Relaxed surfaces of FeLiAlIr3 (Amm2)

Miller indices refer to the conventional cell with roughly a = 3.0 Å, b = 4.2 Å, c = 12.5 Å. A slab's termination, or an adsorbate's site, needn't be the most stable one. Unless it was free, the lattice is the bulk crystal's, which may come from another functional.

A (001) slab (8 Al, 8 Fe, 24 Ir and 8 Li atoms), relaxed in r2SCAN with the first 16 atoms held:
48
Lattice="4.1958 0 0 0 11.7992 0 0 0 24.7952" pbc="T T F"
Ir 2.098 1.475 11.334
Ir 2.098 4.425 11.307
Ir 2.098 7.374 11.334
Ir 2.098 10.324 11.307
Al 0 2.956 11.365
Al 0 5.894 11.365
Al 0 8.855 11.365
Al 0 11.793 11.365
Ir 0 1.475 13.43
Li 2.098 2.956 13.43
Li 2.098 5.893 13.43
Ir 0 7.374 13.43
Li 2.098 8.856 13.43
Li 2.098 11.793 13.43
Ir 0 4.425 13.459
Ir 0 10.324 13.459
Li 0 0.005 6.858
Li 0 2.944 6.858
Li 0 5.905 6.858
Li 0 8.844 6.858
Ir 2.098 1.475 7.281
Ir 2.098 4.425 7.323
Ir 2.098 7.374 7.281
Ir 2.098 10.324 7.323
Fe 2.098 0.021 9.239
Ir 0 1.475 9.226
Fe 2.098 2.929 9.239
Ir 0 4.425 9.213
Fe 2.098 5.921 9.239
Ir 0 7.374 9.226
Fe 2.098 8.828 9.239
Ir 0 10.324 9.213
Fe 0 0.016 15.495
Ir 2.098 1.475 15.511
Fe 0 2.933 15.495
Ir 2.098 4.425 15.516
Fe 0 5.916 15.495
Ir 2.098 7.374 15.511
Fe 0 8.833 15.495
Ir 2.098 10.324 15.516
Ir 0 1.475 17.58
Ir 0 4.425 17.55
Ir 0 7.374 17.58
Ir 0 10.324 17.55
Al 2.098 0.005 17.686
Al 2.098 2.945 17.686
Al 2.098 5.904 17.686
Al 2.098 8.845 17.686

A (011) slab (12 Al, 12 Fe, 36 Ir and 12 Li atoms), relaxed in r2SCAN with the first 24 atoms held:
72
Lattice="8.8611 0 0 -1.0054 8.8039 0 0 0 25.5919" pbc="T T F"
Ir 6.396 0.223 11.14
Ir 8.359 2.425 11.139
Ir 1.463 4.624 11.14
Ir 3.425 6.827 11.139
Al 1.968 2.19 11.808
Al 3.94 4.399 11.808
Al 5.896 6.592 11.808
Al -0.994 8.801 11.808
Ir 4.415 1.991 12.463
Ir 6.399 4.173 12.473
Ir -0.518 6.393 12.463
Ir 1.466 8.575 12.473
Fe 6.837 1.783 13.114
Fe -0.037 4.01 13.114
Fe 1.904 6.185 13.114
Fe 3.891 8.412 13.114
Ir 0.452 1.573 13.779
Ir 2.435 3.757 13.788
Ir 4.38 5.975 13.779
Ir 6.363 8.159 13.788
Li 2.932 1.329 14.453
Li 4.904 3.539 14.453
Li 6.86 5.731 14.453
Li -0.029 7.941 14.453
Ir 0.538 1.496 7.284
Ir 2.52 3.682 7.281
Ir 4.466 5.898 7.284
Ir 6.448 8.084 7.281
Al 2.998 1.284 7.806
Al 4.956 3.478 7.806
Al 6.926 5.686 7.806
Al 0.023 7.88 7.806
Ir 5.413 1.1 8.515
Ir 7.391 3.289 8.502
Ir 0.479 5.502 8.515
Ir 2.458 7.691 8.502
Fe 7.86 0.883 9.129
Fe 0.973 3.096 9.129
Fe 2.926 5.285 9.129
Fe 4.901 7.498 9.129
Ir 1.481 0.655 9.824
Ir 3.453 2.849 9.834
Ir 5.409 5.057 9.824
Ir 7.381 7.251 9.834
Li 3.934 0.438 10.482
Li 5.903 2.645 10.482
Li 7.862 4.84 10.482
Li 0.97 7.047 10.482
Ir 5.387 1.124 15.103
Ir 7.358 3.318 15.115
Ir 0.453 5.526 15.103
Ir 2.425 7.72 15.115
Al 7.896 0.861 15.772
Al 0.999 3.063 15.772
Al 2.962 5.262 15.772
Al 4.927 7.465 15.772
Ir 1.52 0.62 16.488
Ir 3.465 2.838 16.485
Ir 5.448 5.022 16.488
Ir 7.393 7.24 16.485
Fe 3.933 0.454 17.126
Fe 5.886 2.644 17.126
Fe 7.86 4.856 17.126
Fe 0.953 7.046 17.126
Ir 8.339 2.443 17.646
Ir 3.405 6.845 17.646
Ir 6.406 0.214 17.664
Ir 1.473 4.616 17.664
Li 2.024 2.14 18.529
Li 3.995 4.349 18.529
Li 5.952 6.542 18.529
Li -0.938 8.751 18.529

A (013) slab (16 Al, 16 Fe, 48 Ir and 16 Li atoms), relaxed in r2SCAN with the first 48 atoms held:
96
Lattice="10.6644 0 0 -4.137 9.8292 0 0 0 24.7258" pbc="T T F"
Ir -0.45 2.069 10.121
Ir 3.668 2.875 10.145
Ir 7.771 3.692 10.149
Ir 1.198 4.516 10.141
Ir 2.814 6.984 10.121
Ir 6.932 7.79 10.145
Ir 0.37 8.607 10.149
Ir 4.462 9.431 10.141
Ir 2.054 0.407 10.166
Ir 6.14 1.234 10.151
Ir 5.317 5.321 10.166
Ir -1.26 6.148 10.151
Li 10.65 0.017 11.625
Fe 4.068 0.86 11.598
Al 8.198 1.645 11.643
Li 1.611 2.464 11.625
Fe 5.681 3.289 11.598
Al -0.841 4.093 11.643
Li 3.25 4.932 11.625
Fe 7.332 5.775 11.598
Al 0.797 6.56 11.643
Li 4.874 7.378 11.625
Fe -1.72 8.203 11.598
Al 2.423 9.007 11.643
Ir 2.031 0.422 13.11
Ir 6.122 1.246 13.102
Ir -0.423 2.051 13.127
Ir 3.664 2.878 13.112
Ir 7.738 3.714 13.083
Ir 1.192 4.52 13.106
Ir 5.294 5.337 13.11
Ir -1.278 6.16 13.102
Ir 2.841 6.966 13.127
Ir 6.928 7.793 13.112
Ir 0.338 8.628 13.083
Ir 4.456 9.434 13.106
Fe 10.605 0.019 14.559
Al 4.083 0.822 14.604
Li 8.174 1.661 14.587
Fe 1.592 2.505 14.559
Al 5.722 3.289 14.604
Li -0.865 4.108 14.587
Fe 3.205 4.933 14.559
Al 7.347 5.737 14.604
Li 0.773 6.576 14.587
Fe 4.856 7.419 14.559
Al -1.679 8.204 14.604
Li 2.398 9.023 14.587
Ir 2.14 0.349 7.35
Ir -0.361 2.01 7.278
Ir 1.299 4.449 7.282
Ir 5.403 5.264 7.35
Ir 2.903 6.925 7.278
Ir 4.562 9.364 7.282
Ir 5.959 1.355 7.379
Ir 3.767 2.81 7.369
Ir 7.622 3.791 7.374
Ir -1.442 6.269 7.379
Ir 7.031 7.724 7.369
Ir 0.222 8.705 7.374
Fe 8.161 1.649 8.528
Fe -0.86 4.125 8.528
Fe 0.76 6.564 8.528
Fe 2.404 9.04 8.528
Al 1.65 2.43 8.67
Al 3.296 4.909 8.67
Al 4.913 7.344 8.67
Al -4.105 9.823 8.67
Li 4.061 0.833 8.825
Li 5.703 3.306 8.825
Li 7.325 5.747 8.825
Li -1.697 8.221 8.825
Ir 2.034 0.42 16.088
Ir 6.106 1.257 16.118
Ir -0.481 2.09 16.142
Ir 3.678 2.869 16.102
Ir 7.749 3.706 16.134
Ir 1.167 4.537 16.129
Ir 5.298 5.334 16.088
Ir -1.295 6.171 16.118
Ir 2.783 7.004 16.142
Ir 6.942 7.784 16.102
Ir 0.349 8.621 16.134
Ir 4.43 9.451 16.129
Al 10.653 0.011 17.393
Al 1.617 2.464 17.393
Al 3.252 4.926 17.393
Al 4.881 7.378 17.393
Fe 8.093 1.675 17.457
Fe -0.91 4.178 17.457
Fe 0.692 6.59 17.457
Fe 2.354 9.092 17.457
Li 4.078 0.829 17.718
Li 5.713 3.292 17.718
Li 7.341 5.744 17.718
Li -1.687 8.207 17.718

A (102) slab (16 Al, 16 Fe, 48 Ir and 16 Li atoms), relaxed in r2SCAN with the first 36 atoms held:
96
Lattice="4.1958 0 0 0 27.7168 0 0 0 24.9851" pbc="T T F"
Fe 2.098 1.866 10.712
Fe 0 8.81 10.681
Fe 2.098 15.724 10.712
Fe 0 22.668 10.681
Ir 0 6.345 11.17
Ir 2.098 13.247 11.158
Ir 0 20.203 11.17
Ir 2.098 27.106 11.158
Al 0 3.824 11.608
Al 2.098 10.749 11.619
Al 0 17.683 11.608
Al 2.098 24.607 11.619
Ir 0 1.288 12.051
Ir 2.098 8.215 12.05
Ir 0 15.146 12.051
Ir 2.098 22.073 12.05
Li 2.098 5.693 12.487
Li 0 12.617 12.498
Li 2.098 19.551 12.487
Li 0 26.475 12.498
Ir 2.098 3.166 12.935
Ir 0 10.07 12.923
Ir 2.098 17.024 12.935
Ir 0 23.929 12.923
Fe 2.098 0.625 13.35
Fe 0 7.539 13.381
Fe 2.098 14.483 13.35
Fe 0 21.398 13.381
Ir 0 5.062 13.827
Ir 2.098 12.018 13.84
Ir 0 18.921 13.827
Ir 2.098 25.877 13.84
Al 0 2.564 14.288
Al 2.098 9.498 14.277
Al 0 16.422 14.288
Al 2.098 23.356 14.277
Li 0 1.373 6.968
Li 0 15.231 6.968
Ir 0 12.653 7.81
Ir 0 26.511 7.81
Ir 2.098 5.941 7.873
Ir 2.098 19.799 7.873
Fe 2.098 3.274 8.072
Fe 0 10.134 8.081
Fe 2.098 17.132 8.072
Fe 0 23.992 8.081
Ir 2.098 0.698 8.495
Ir 0 7.52 8.538
Ir 2.098 14.556 8.495
Ir 0 21.378 8.538
Al 0 5.019 8.917
Al 2.098 11.968 8.907
Al 0 18.878 8.917
Al 2.098 25.826 8.907
Ir 0 2.559 9.301
Ir 2.098 9.445 9.307
Ir 0 16.418 9.301
Ir 2.098 23.304 9.307
Li 0 0.053 9.874
Li 0 13.912 9.874
Li 2.098 6.98 9.964
Li 2.098 20.839 9.964
Ir 2.098 4.423 10.293
Ir 0 11.344 10.3
Ir 2.098 18.281 10.293
Ir 0 25.202 10.3
Ir 0 0.019 14.668
Ir 2.098 6.965 14.667
Ir 0 13.878 14.668
Ir 2.098 20.823 14.667
Li 0 11.351 15.021
Li 0 25.21 15.021
Li 2.098 4.41 15.099
Li 2.098 18.268 15.099
Ir 2.098 1.891 15.645
Ir 2.098 15.749 15.645
Ir 0 8.891 15.693
Ir 0 22.749 15.693
Fe 0 6.356 16.077
Fe 2.098 13.277 16.098
Fe 0 20.214 16.077
Fe 2.098 27.136 16.098
Ir 2.098 10.773 16.426
Ir 2.098 24.632 16.426
Ir 0 3.823 16.495
Ir 0 17.681 16.495
Al 0 1.182 16.885
Al 2.098 8.16 16.908
Al 0 15.041 16.885
Al 2.098 22.019 16.908
Ir 2.098 5.644 17.142
Ir 0 12.428 17.112
Ir 2.098 19.503 17.142
Ir 0 26.287 17.112
Li 2.098 3.101 17.977
Li 2.098 16.959 17.977
